Relaxed surfaces of CaAu3Al7 (R-3c)

Miller indices refer to the conventional cell with roughly a = 8.1 Å, c = 21.2 Å. A slab's termination, or an adsorbate's site, needn't be the most stable one. Unless it was free, the lattice is the bulk crystal's, which may come from another functional.

A (11-23) slab (42 Al, 18 Au and 6 Ca atoms), relaxed in r2SCAN with the first 24 atoms held:
66
Lattice="8.4682 0 0 3.8259 13.4071 0 0 0 25.1726" pbc="T T F"
Al 2.16 7.564 10.665
Ca 8.876 4.716 11.009
Al 7.125 1.869 11.353
Al 10.129 12.611 11.457
Al 2.891 2.594 11.702
Al 7.216 12.512 11.662
Al 3.599 5.292 11.806
Al 4.438 13.232 11.884
Au 7.428 9.963 12.41
Au 4.846 1.092 12.495
Au 6.091 5.453 12.495
Al 9.919 9.324 12.713
Al 7.833 7.359 12.804
Ca 4.642 8.341 12.758
Au 9.081 2.183 13.022
Au 11.662 11.23 13.022
Au 10.325 6.72 13.106
Al 4.846 3.45 13.633
Al 5.685 11.39 13.71
Al 2.568 0.681 13.814
Al 2.069 4.171 13.854
Al 7.624 4.072 14.06
Al 6.802 1.406 14.164
Ca 8.876 11.966 14.508
Ca 4.369 11.001 7.606
Al 7.261 5.198 8.17
Al 6.695 8.815 8.187
Al 10.484 8.974 8.249
Al 4.753 5.874 8.271
Al 2.167 5.944 8.378
Al 7.493 11.416 8.393
Au 8.614 7.268 8.907
Au 7.564 2.752 9.009
Au 9.99 11.553 8.989
Al 1.517 1.989 9.097
Ca 4.708 1.046 9.158
Al 7.855 0.113 9.316
Au 4.39 8.263 9.37
Au 3.206 3.894 9.53
Au 5.737 12.904 9.568
Al 5.705 4.121 10.22
Al 8.587 9.608 10.168
Al 6.395 6.845 10.277
Al 5.853 10.327 10.387
Al 3.067 10.23 10.583
Al 7.161 9.073 14.785
Al 6.161 6.412 14.968
Al 3.461 6.342 15.154
Al 2.875 9.881 15.238
Al 9.179 7.109 15.328
Al 12.038 12.581 15.286
Au 3.533 3.765 15.92
Au 6.068 12.794 15.997
Au 4.92 8.504 16.113
Al 6.049 3.219 16.226
Ca 0.739 2.228 16.384
Au 7.828 5.132 16.449
Au 6.353 0.551 16.511
Al 3.936 1.291 16.458
Au 9.124 9.425 16.59
Al 1.829 5.264 17.087
Al 7.01 10.626 17.056
Al 7.233 7.653 17.215
Al 2.642 7.92 17.258
Al 4.465 10.883 17.288
Al 10.439 11.51 17.349

A (11-23) slab (42 Al, 18 Au and 6 Ca atoms), relaxed in r2SCAN with the first 24 atoms held:
66
Lattice="8.4682 0 0 3.8259 13.4071 0 0 0 25.4124" pbc="T T F"
Al 2.982 10.229 10.905
Al 2.16 7.564 11.009
Ca 8.876 4.716 11.353
Al 7.125 1.869 11.697
Al 10.129 12.611 11.801
Al 2.891 2.594 12.046
Al 7.216 12.512 12.006
Al 3.599 5.292 12.15
Al 4.438 13.232 12.227
Au 4.846 1.092 12.839
Au 6.091 5.453 12.839
Au 7.428 9.963 12.754
Al 7.833 7.359 13.148
Ca 4.642 8.341 13.102
Al 9.919 9.324 13.056
Au 9.081 2.183 13.365
Au 11.662 11.23 13.365
Au 10.325 6.72 13.45
Al 4.846 3.45 13.977
Al 5.685 11.39 14.054
Al 2.568 0.681 14.158
Al 2.069 4.171 14.198
Al 7.624 4.072 14.404
Al 6.802 1.406 14.508
Al 1.983 0.175 7.531
Ca 4.289 10.9 7.84
Al 7.252 5.238 8.52
Al 6.694 8.836 8.53
Al 4.74 5.917 8.632
Al 10.448 8.975 8.574
Al 7.46 11.441 8.598
Al 2.134 5.948 8.723
Al 1.548 2.189 9.115
Au 7.556 2.78 9.348
Au 8.601 7.305 9.268
Au 9.951 11.616 9.319
Ca 4.704 1.097 9.456
Al 7.891 0.162 9.554
Au 4.384 8.295 9.721
Au 3.214 3.952 9.896
Au 5.703 12.849 10.005
Al 8.587 9.68 10.504
Al 5.714 4.151 10.569
Al 6.394 6.867 10.635
Al 5.824 10.342 10.738
Ca 8.828 11.975 14.882
Al 7.143 9.012 15.185
Al 6.249 6.404 15.339
Al 3.481 6.317 15.485
Al 2.863 9.871 15.514
Al 9.065 7.086 15.719
Al 3.581 12.541 15.676
Au 3.537 3.759 16.28
Au 4.86 8.445 16.281
Au 6.072 12.814 16.334
Al 6.027 3.15 16.585
Au 6.352 0.498 16.849
Al 3.935 1.276 16.836
Ca 0.758 2.168 16.761
Au 7.88 4.961 16.759
Au 9.103 9.488 16.82
Al 6.995 10.676 17.347
Al 1.835 5.274 17.429
Al 2.593 7.981 17.537
Al 4.465 10.705 17.636
Al 10.462 11.466 17.722

A (10-11) slab (28 Al, 12 Au and 4 Ca atoms), relaxed in r2SCAN with the first 16 atoms held:
44
Lattice="8.0496 0 0 -4.0248 7.4506 0 0 0 28.3966" pbc="T T F"
Ca 0 4.812 11.929
Al 3.28 0.586 12.375
Au 2.716 3.113 12.428
Al 6.439 2.055 12.907
Al 4.89 4.529 13.037
Au 1.407 7.219 13.585
Al 4.025 7.219 13.585
Al 0.865 2.458 14.133
Al 2.415 4.931 14.263
Au -1.309 3.873 14.743
Al -0.745 6.4 14.795
Ca 4.025 2.174 15.241
Au 1.309 0.475 15.739
Al 4.77 5.398 15.687
Al 1.61 6.868 16.219
Al -0.865 1.89 16.348
Al 3.377 4.25 8.22
Al 5.204 0.924 8.39
Au 2.752 1.775 8.399
Ca -3.837 7.407 8.536
Al 0.789 3.312 9.019
Au 1.458 5.812 9.091
Al -2.34 4.652 9.476
Al -0.849 7.017 9.634
Au 6.763 2.353 10.153
Al 4.176 2.517 10.442
Al 3.238 5.134 10.861
Al 5.704 0.088 11.014
Au -2.663 6.5 11.433
Al 0.759 1.562 11.502
Al -0.003 4.6 16.897
Au 2.654 4.593 16.869
Al 1.565 2.334 17.455
Al -0.898 7.336 17.49
Au 5.366 1.235 18.069
Al 4.657 3.823 18.357
Ca 3.884 6.979 18.626
Al -0.807 2.838 18.964
Au -1.421 5.296 18.98
Al 2.031 4.305 19.436
Al 0.765 6.655 19.728
Al 3.721 1.852 19.877
Au 1.232 1.887 20.045
Al -1.721 7.146 20.622

A (01-12) slab (28 Al, 12 Au and 4 Ca atoms), relaxed in r2SCAN with the first 18 atoms held:
44
Lattice="8.0496 0 0 0 8.4682 0 0 0 26.1462" pbc="T T F"
Al 7.304 2.069 11.328
Al 4.77 6.303 11.328
Au 1.407 0.612 11.442
Al 4.025 0.612 11.442
Al 0 4.846 11.442
Au 2.618 4.846 11.442
Al 4.77 3.39 11.556
Al 7.304 7.624 11.556
Al 2.415 2.568 12.809
Al 1.61 6.802 12.809
Au 6.741 3.602 13.338
Au 5.334 7.836 13.338
Al 4.89 1.86 13.888
Al 7.185 6.094 13.888
Ca 0 0.816 14.356
Ca 4.025 5.051 14.356
Al 0.865 4.007 14.824
Al 3.16 8.242 14.824
Au 1.451 3.214 7.758
Au 2.574 7.448 7.758
Al 3.258 1.43 8.059
Al 0.767 5.664 8.059
Ca 7.991 0.439 8.453
Ca 4.084 4.673 8.453
Al 7.169 3.62 9.037
Al 4.905 7.854 9.037
Au 5.348 1.895 9.493
Au 6.727 6.129 9.493
Al 1.615 2.864 10.201
Al 2.409 7.098 10.201
Au 2.706 2.256 15.333
Au 1.319 6.49 15.333
Al 6.498 3.319 15.925
Al 5.576 7.553 15.925
Al 0.753 2.504 17.19
Al 3.272 6.738 17.19
Al 3.762 0.944 17.313
Au 6.708 0.98 17.348
Al 0.263 5.178 17.313
Au 5.366 5.214 17.348
Al 3.042 3.905 17.369
Al 0.983 8.139 17.369
Al 5.34 2.865 18.368
Al 6.734 7.099 18.368

A (21-31) slab (56 Al, 24 Au and 8 Ca atoms), relaxed in r2SCAN with the first 38 atoms held:
88
Lattice="8.4682 0 0 -3.0094 17.9398 0 0 0 25.219" pbc="T T F"
Al 1.451 5.932 10.694
Al 2.976 16.793 10.734
Al 0.612 9.421 10.778
Au 5.255 15.416 10.842
Al 1.86 11.999 11.073
Au 1.448 1.602 11.235
Al 2.982 3.687 11.334
Al -0.935 14.13 11.347
Al 5.894 3.464 11.385
Ca 4.642 6.582 11.432
Al 6.303 9.477 11.53
Al 3.39 9.7 11.479
Al -1.258 16.974 11.518
Au -0.632 11.562 11.629
Al 7.425 1.165 11.792
Au 1.021 15.688 12.022
Al 0.204 3.742 12.086
Al 3.299 14.31 12.131
Al -0.635 7.232 12.17
Au 1.857 7.868 12.479
Ca 4.234 0.903 12.74
Au 3.602 11.878 13
Al 2.16 5.435 13.348
Al 6.094 12.514 13.309
Al 5.255 16.003 13.393
Au 4.438 4.058 13.457
Al 1.043 0.641 13.688
Au 6.091 8.184 13.85
Al -0.844 10.268 13.949
Al 6.717 2.772 13.962
Al 2.069 10.046 14
Ca 0.816 13.164 14.047
Al 6.394 5.616 14.132
Al 2.477 16.059 14.145
Al -0.436 16.282 14.094
Au 7.02 0.204 14.244
Al 3.599 7.747 14.406
Au 0.204 4.33 14.637
Ca 0.432 5.718 7.57
Au -0.2 16.667 8.051
Al 2.307 17.249 8.099
Au 0.687 8.642 8.378
Al 5.674 5.383 8.521
Al 4.437 3.031 8.639
Al 3.004 7.612 8.627
Al 3.783 15.053 8.641
Al -1.823 14.865 8.711
Ca 5.456 17.922 8.73
Al 7.307 3.182 8.835
Al -1.324 10.274 8.849
Al 2.583 10.385 8.838
Au 2.329 12.936 8.761
Al 1.586 2.947 8.871
Au 3.122 5.115 8.98
Al -0.269 12.665 9.071
Al 6.991 7.628 9.334
Al 3.188 0.794 9.43
Au 4.85 9.187 9.421
Al 1.117 15.059 9.527
Au 5.775 1.272 9.812
Ca 5.052 12.323 10.011
Au 7.432 5.314 10.47
Al 4.808 10.284 14.532
Al 2.414 2.956 14.684
Al 4.051 13.728 14.827
Au -1.963 14.427 15.017
Ca 0.39 7.413 15.475
Au 2.709 0.523 15.667
Al 4.325 4.696 15.943
Al -1.583 12.092 16.038
Al 5.289 0.98 16.056
Au 0.565 10.534 16.056
Al 5.726 7.065 16.425
Au 2.299 14.609 16.395
Al 6.758 9.46 16.62
Al -1.866 16.555 16.6
Al 3.896 16.719 16.567
Au 3.121 6.81 16.714
Al 2.792 9.336 16.671
Al 2.429 12.109 16.714
Ca 0.003 1.796 16.752
Al 1.663 4.692 16.846
Al 7.294 4.878 16.775
Au 4.715 11.042 16.933
Al -0.203 14.356 16.86
Al 1.027 16.705 16.903
Al 3.156 2.503 17.321
Au 5.662 3.074 17.392

A (11-20) slab (42 Al, 18 Au and 6 Ca atoms), relaxed in r2SCAN with the first 25 atoms held:
66
Lattice="8.4682 0 0 0.8165 11.655 0 0 0 26.9968" pbc="T T F"
Au 0.204 2.914 11.437
Au 6.091 6.846 11.535
Au 3.602 10.637 11.535
Al 3.599 6.296 11.979
Al 6.094 11.187 11.979
Al 2.069 8.627 12.099
Al 7.624 8.855 12.099
Ca 0 0 12.844
Al 4.438 2.914 12.844
Ca 0.408 5.828 12.844
Al 4.846 8.741 12.844
Al 1.66 2.8 13.589
Al 7.216 3.028 13.589
Al 3.191 0.468 13.709
Al 5.685 5.359 13.709
Au 5.683 1.018 14.153
Au 3.194 4.809 14.153
Au 0.612 8.741 14.251
Al 2.891 7.375 14.454
Al 6.802 10.108 14.454
Al 7.125 7.375 15.258
Al 2.568 10.108 15.258
Au 4.846 8.741 15.462
Au 1.448 1.018 15.56
Au 7.428 4.809 15.56
Au 1.441 1.073 7.753
Au 7.435 4.755 7.753
Al 7.365 0.593 7.964
Al 5.847 2.793 8.006
Al 3.029 3.034 8.006
Al 1.511 5.235 7.964
Ca 4.232 0.022 8.698
Ca 4.644 5.806 8.698
Al 0.204 2.914 8.933
Al 0.612 8.741 9.313
Al 6.206 8.63 9.543
Al 3.487 8.852 9.543
Al 7.821 6.412 9.602
Al 1.872 11.071 9.602
Au 1.944 6.779 10.085
Au 7.748 10.704 10.085
Au 4.438 2.914 10.251
Al 6.659 1.596 10.473
Al 2.218 4.232 10.473
Al 2.471 1.521 11.218
Al 6.405 4.307 11.218
Al 7.452 0.529 15.973
Al 1.424 5.298 15.973
Al 5.865 2.797 16.092
Al 3.012 3.03 16.092
Al 0.204 2.914 16.701
Ca 4.643 5.897 16.928
Al 0.612 8.741 16.903
Ca 5.05 11.585 16.928
Al 6.304 8.675 17.649
Al 3.389 8.807 17.649
Al 7.778 6.391 17.794
Al 1.915 11.092 17.794
Au 1.885 6.796 17.984
Au 7.808 10.687 17.984
Au 4.438 2.914 18.26
Al 6.625 1.465 18.547
Al 2.251 4.363 18.547
Al 2.28 1.635 18.617
Al 6.597 4.192 18.617
Au 0.204 2.914 19.222

A (10-10) slab (70 Al, 30 Au and 10 Ca atoms), relaxed in r2SCAN:
110
Lattice="8.0496 0 0 0 21.2368 0 0 0 26.2424" pbc="T T F"
Al 2.494 6.286 8.033
Al 5.556 16.905 8.033
Al 5.032 0.802 8.295
Al 6.367 3.04 8.339
Al 3.017 11.421 8.295
Al 1.683 13.659 8.339
Ca 0.021 0.006 8.395
Al 7.951 5.347 8.394
Ca 8.029 10.624 8.395
Al 0.098 15.965 8.394
Au 2.649 8.828 8.504
Au 5.4 19.446 8.504
Au 5.199 5.339 8.577
Au 2.851 15.957 8.577
Al 6.318 7.558 8.707
Al 1.731 18.177 8.707
Au 2.605 1.63 8.823
Au 5.444 12.249 8.823
Al 4.953 9.837 9.316
Al 3.096 20.455 9.316
Al 3.208 4.033 9.403
Al 4.841 14.651 9.403
Al 0.637 2.969 9.679
Al 0.768 7.667 9.73
Al 7.413 13.587 9.679
Al 7.282 18.285 9.73
Au 1.252 5.295 10.73
Au 6.798 15.914 10.73
Au 6.651 1.759 10.794
Al 2.387 9.978 10.768
Au 1.399 12.377 10.794
Al 5.663 20.597 10.768
Al 4.071 1.785 10.923
Al 5.591 4.133 10.893
Ca 3.957 7.066 10.855
Au 6.76 8.862 10.906
Al 3.978 12.403 10.923
Al 2.459 14.751 10.893
Ca 4.093 17.684 10.855
Au 1.289 19.48 10.906
Al 0.775 0.657 11.653
Al 7.152 6.463 11.742
Al 7.275 11.275 11.653
Al 0.897 17.081 11.742
Al 3.122 4.17 12.187
Al 4.786 9.99 12.201
Al 4.928 14.788 12.187
Al 3.264 20.609 12.201
Al 1.564 6.467 13.041
Al 6.485 17.085 13.041
Au 2.709 1.763 13.079
Ca 0 3.539 13.121
Al 0.016 8.849 13.121
Au 2.624 8.849 13.121
Au 5.341 12.381 13.079
Ca 0 14.158 13.121
Au 5.426 19.467 13.121
Al 8.033 19.467 13.121
Al 6.485 0.612 13.201
Au 5.341 5.316 13.163
Al 1.564 11.231 13.201
Au 2.709 15.934 13.163
Al 4.786 7.707 14.041
Al 3.264 18.325 14.041
Al 4.928 2.909 14.055
Al 3.122 13.528 14.055
Al 0.897 0.616 14.5
Al 7.152 11.235 14.5
Al 7.275 6.422 14.589
Al 0.775 17.04 14.589
Al 2.459 2.946 15.349
Al 3.978 5.294 15.32
Au 6.76 8.836 15.336
Al 5.591 13.565 15.349
Al 4.071 15.913 15.32
Au 1.289 19.454 15.336
Ca 4.093 0.013 15.388
Au 1.399 5.32 15.448
Ca 3.957 10.631 15.388
Au 6.651 15.939 15.448
Au 6.798 1.784 15.512
Al 2.387 7.719 15.474
Au 1.252 12.402 15.512
Al 5.663 18.337 15.474
Al 0.768 10.031 16.512
Al 7.282 20.649 16.512
Al 7.413 4.11 16.563
Al 0.637 14.728 16.563
Al 4.841 3.046 16.839
Al 3.208 13.664 16.839
Al 4.953 7.861 16.926
Al 3.096 18.479 16.926
Au 5.444 5.449 17.419
Au 2.605 16.067 17.419
Al 6.318 10.139 17.535
Al 1.731 20.757 17.535
Au 2.851 1.74 17.666
Au 2.649 8.87 17.738
Au 5.199 12.359 17.666
Au 5.4 19.488 17.738
Al 0.098 1.732 17.848
Ca 8.029 7.073 17.847
Al 7.951 12.351 17.848
Ca 0.021 17.692 17.847
Al 1.683 4.039 17.904
Al 3.017 6.277 17.948
Al 6.367 14.657 17.904
Al 5.032 16.895 17.948
Al 5.556 0.793 18.21
Al 2.494 11.411 18.21

A (11-23) slab (84 Al, 36 Au and 12 Ca atoms), relaxed in r2SCAN:
132
Lattice="13.9423 0 0 -4.6474 16.2862 0 0 0 25.5164" pbc="T T F"
Ca 9.42 6.951 7.588
Al 4.638 2.544 8.174
Al 7.943 4.124 8.187
Al 4.558 5.121 8.249
Al 2.311 10.678 8.163
Al 5.619 12.293 8.25
Al 2.238 13.249 8.218
Al 9.25 0.522 8.303
Al 6.849 8.696 8.261
Al 10.663 4.073 8.371
Al 4.066 7.63 8.444
Al 8.384 12.224 8.45
Al 1.802 15.754 8.47
Au 7.011 1.842 8.912
Au 4.683 9.987 8.916
Au 2.357 1.61 9.035
Au 0.044 9.751 9.034
Au 9.175 9.841 8.988
Au 11.503 1.775 9.076
Ca -0.034 3.889 9.145
Al -0.015 7.209 9.117
Ca -2.361 12.042 9.139
Al -2.338 15.366 9.072
Al -0.119 0.576 9.286
Au 6.765 6.198 9.347
Al -2.408 8.755 9.289
Au 4.425 14.338 9.398
Au 2.276 6.108 9.541
Au 11.633 6.155 9.547
Au -0.049 14.26 9.539
Au 9.338 14.291 9.592
Al 9.223 2.551 10.194
Al 3.176 3.766 10.246
Al 6.928 10.653 10.209
Al 0.856 11.918 10.231
Al 5.981 3.874 10.256
Al 3.648 11.999 10.251
Al 9.186 5.348 10.388
Al 6.88 13.505 10.368
Al 8.349 7.977 10.586
Al 6.094 16.1 10.552
Al 7.917 0.067 10.722
Al 5.57 8.17 10.707
Ca 4.644 0.878 10.967
Ca 2.323 9.014 10.972
Al 1.366 1.789 11.379
Al -0.975 9.947 11.367
Al 10.224 9.985 11.432
Al 12.588 1.826 11.47
Al 11.681 4.603 11.626
Al 9.33 12.745 11.647
Al 0.962 6.052 11.745
Al -1.353 14.203 11.75
Al 3.741 6.138 11.801
Al 11.617 7.483 11.833
Al 1.435 14.293 11.787
Al 9.288 15.639 11.865
Au 9.299 3.745 12.447
Au 6.966 11.873 12.444
Au 0.038 3.771 12.525
Au 4.61 3.804 12.484
Au -2.303 11.919 12.49
Au 2.296 11.949 12.466
Al 9.388 1.168 12.746
Al 6.897 2.637 12.761
Ca 6.971 5.968 12.758
Al 7.046 9.299 12.755
Al 4.554 10.768 12.771
Ca 4.647 14.111 12.758
Au 2.303 0.017 13.026
Au 9.332 8.132 13.033
Au -0.038 8.165 12.991
Au 6.976 0.063 13.073
Au 4.644 8.191 13.069
Au 6.999 16.273 13.05
Al 2.325 4.452 13.684
Al 10.202 5.798 13.716
Al 0.007 12.583 13.651
Al 7.86 13.929 13.73
Al -0.962 5.884 13.771
Al -3.295 14.019 13.767
Al 2.261 7.333 13.89
Al -0.036 15.477 13.869
Al 1.354 10.109 14.046
Al 0.975 1.989 14.15
Al 3.718 1.951 14.085
Al -1.366 10.147 14.137
Ca 11.62 2.922 14.545
Ca 9.298 11.058 14.549
Al 8.372 3.766 14.809
Al 6.025 11.869 14.795
Al 5.594 3.958 14.931
Al 3.201 12.122 14.965
Al 4.756 6.588 15.129
Al 2.415 14.717 15.148
Al 13.086 0.017 15.285
Al 7.014 1.282 15.308
Al 7.961 8.062 15.261
Al 10.766 8.17 15.27
Al 4.72 9.384 15.323
Al 5.647 16.223 15.266
Au -0.043 13.931 15.925
Au 2.309 5.781 15.97
Au 11.666 5.828 15.975
Au 9.344 13.962 15.977
Au 4.87 13.884 16.119
Al 2.408 3.181 16.228
Au 7.178 5.738 16.17
Al 0.119 11.359 16.231
Al 0.015 4.726 16.399
Ca 0.034 8.047 16.371
Au 2.439 10.161 16.44
Al -2.31 12.856 16.444
Ca -2.286 16.18 16.378
Au 4.767 2.095 16.528
Au -0.044 2.185 16.482
Au -2.357 10.326 16.482
Au 9.259 1.949 16.6
Au 6.932 10.094 16.604
Al 7.493 12.468 17.046
Al 9.877 4.306 17.072
Al 3.28 7.862 17.145
Al 0.911 15.998 17.066
Al 4.692 11.414 17.213
Al 7.093 3.24 17.256
Al 9.385 6.814 17.268
Al 5.999 7.812 17.33
Al 9.304 9.391 17.343
Al 7.057 14.973 17.299
Al 3.676 15.929 17.267
Al 11.631 1.257 17.353
Ca 4.523 4.985 17.928

A (21-31) slab (112 Al, 48 Au and 16 Ca atoms), relaxed in r2SCAN:
176
Lattice="16.9363 0 0 -3.0094 17.9398 0 0 0 25.4792" pbc="T T F"
Ca 8.909 5.753 7.581
Au -0.225 16.663 8.088
Au 8.252 16.653 8.071
Al 2.285 17.237 8.125
Al 10.757 17.232 8.161
Al 5.72 5.4 8.515
Au 9.179 8.66 8.478
Al 12.93 3.049 8.584
Al 4.43 3.051 8.591
Au 0.737 8.709 8.592
Ca 16.927 0.013 8.73
Al 14.086 5.413 8.674
Al 11.482 7.608 8.676
Al -1.885 14.883 8.722
Al 6.588 14.887 8.704
Al 3.747 15.06 8.653
Al 12.231 15.051 8.695
Ca 5.444 17.934 8.696
Al 10.064 2.951 8.846
Al 7.323 3.192 8.821
Al 15.785 3.216 8.848
Al 3.039 7.65 8.813
Al 2.675 10.409 8.799
Au 2.29 12.939 8.79
Au 10.768 12.937 8.832
Al 1.562 3.042 8.943
Al -1.323 10.29 8.929
Al 7.214 10.309 8.935
Al 11.068 10.383 8.889
Au 11.563 5.111 9.013
Al -0.317 12.714 9.036
Au 3.206 5.151 9.099
Al 8.165 12.736 9.06
Al 3.202 0.82 9.404
Al 11.668 0.816 9.379
Al 7.013 7.642 9.373
Au 4.914 9.234 9.44
Al 15.495 7.66 9.496
Au 13.322 9.184 9.458
Al 1.102 15.067 9.584
Al 9.569 15.07 9.594
Au 5.776 1.287 9.782
Au 14.242 1.275 9.803
Ca 5.04 12.347 9.98
Ca 13.496 12.329 10.02
Au 7.452 5.31 10.49
Au 15.902 5.319 10.467
Al 1.419 5.999 10.646
Al 9.912 5.959 10.744
Al 2.979 16.81 10.776
Al 11.473 16.803 10.806
Al 9.125 9.429 10.936
Au 5.217 15.476 10.858
Au 13.697 15.458 10.895
Al 0.634 9.428 11.006
Al 1.808 11.902 11.059
Al 10.272 11.927 11.113
Au 1.488 1.553 11.221
Au 9.952 1.572 11.199
Al 5.907 3.46 11.333
Al 14.358 3.456 11.331
Al 2.968 3.673 11.349
Al 11.452 3.685 11.319
Al -1.002 14.153 11.342
Al 7.448 14.169 11.357
Ca 4.685 6.594 11.463
Ca 13.103 6.612 11.492
Al 3.421 9.69 11.482
Al 11.876 9.699 11.537
Au -0.701 11.574 11.544
Al -1.252 16.973 11.522
Al 7.211 16.987 11.504
Al 6.302 9.446 11.573
Al 14.741 9.439 11.594
Au 7.776 11.591 11.578
Al 7.439 1.147 11.77
Al 15.909 1.153 11.776
Al 0.238 3.708 12.054
Al 8.704 3.697 12.089
Al 3.258 14.332 12.099
Al 11.735 14.328 12.133
Au 0.985 15.692 12.088
Au 9.453 15.692 12.09
Al -0.619 7.218 12.205
Al 7.855 7.231 12.184
Au 1.902 7.812 12.492
Au 10.352 7.833 12.544
Ca 4.246 0.901 12.742
Ca 12.69 0.905 12.737
Au 3.575 11.913 12.935
Au 12.025 11.934 12.987
Al 2.192 5.418 13.347
Al 6.072 12.515 13.295
Al 14.546 12.528 13.274
Au 4.474 4.054 13.389
Au 12.942 4.054 13.391
Al 10.669 5.414 13.38
Al 5.223 16.049 13.39
Al 13.689 16.037 13.426
Al 1.027 0.653 13.703
Al 9.497 0.659 13.71
Au 6.151 8.155 13.901
Au 14.628 8.172 13.935
Al 2.051 10.047 13.942
Al -0.814 10.307 13.885
Al 7.625 10.3 13.906
Al 6.716 2.759 13.975
Al 15.179 2.773 13.957
Al 10.506 10.055 13.997
Ca 0.824 13.134 13.987
Ca 9.242 13.152 14.016
Al 6.479 5.576 14.123
Al 14.929 5.593 14.137
Al 10.959 16.073 14.13
Al -0.431 16.29 14.148
Al 8.02 16.286 14.146
Al 2.475 16.061 14.16
Au 6.984 0.234 14.28
Au 15.448 0.253 14.258
Al 3.655 7.819 14.366
Al 12.119 7.844 14.42
Al 4.802 10.317 14.543
Al 13.293 10.318 14.473
Au 0.23 4.287 14.584
Au 8.71 4.27 14.621
Al 2.454 2.943 14.673
Al 10.948 2.936 14.704
Al 4.015 13.787 14.735
Al 12.507 13.747 14.834
Au -1.975 14.427 15.012
Au 6.475 14.436 14.989
Ca 0.431 7.416 15.459
Ca 8.887 7.399 15.499
Au 2.695 0.531 15.676
Au 11.16 0.519 15.697
Al 4.358 4.676 15.886
Al 12.825 4.678 15.895
Au 9.013 10.512 16.039
Au 0.605 10.562 16.022
Al -1.568 12.086 15.983
Al 5.269 0.99 16.1
Al 13.734 0.986 16.076
Al 6.914 12.104 16.106
Al 5.762 7.01 16.419
Al 14.244 7.032 16.443
Au 10.721 14.594 16.381
Al 6.713 9.437 16.544
Au 2.364 14.635 16.466
Al 12.365 16.704 16.536
Au 3.159 6.808 16.647
Al 2.859 9.363 16.59
Al 15.25 9.456 16.551
Al -1.858 16.53 16.631
Al 3.863 16.794 16.633
Ca 0.009 1.793 16.749
Au 11.637 6.807 16.689
Al 11.252 9.337 16.68
Al 10.888 12.096 16.666
Al 6.604 16.554 16.659
Ca 8.483 1.812 16.783
Al 1.696 4.695 16.784
Al 10.18 4.685 16.826
Al 7.339 4.859 16.776
Al 15.812 4.863 16.757
Al 2.445 12.138 16.803
Al -0.159 14.333 16.805
Au 13.189 11.037 16.888
Al 0.997 16.697 16.895
Al 9.497 16.695 16.888
Au 4.748 11.085 17.001
Al 8.207 14.346 16.965
Al 3.17 2.514 17.319
Al 11.642 2.508 17.354
Au 5.675 3.092 17.408
Au 14.152 3.083 17.391
Ca 5.018 13.992 17.898
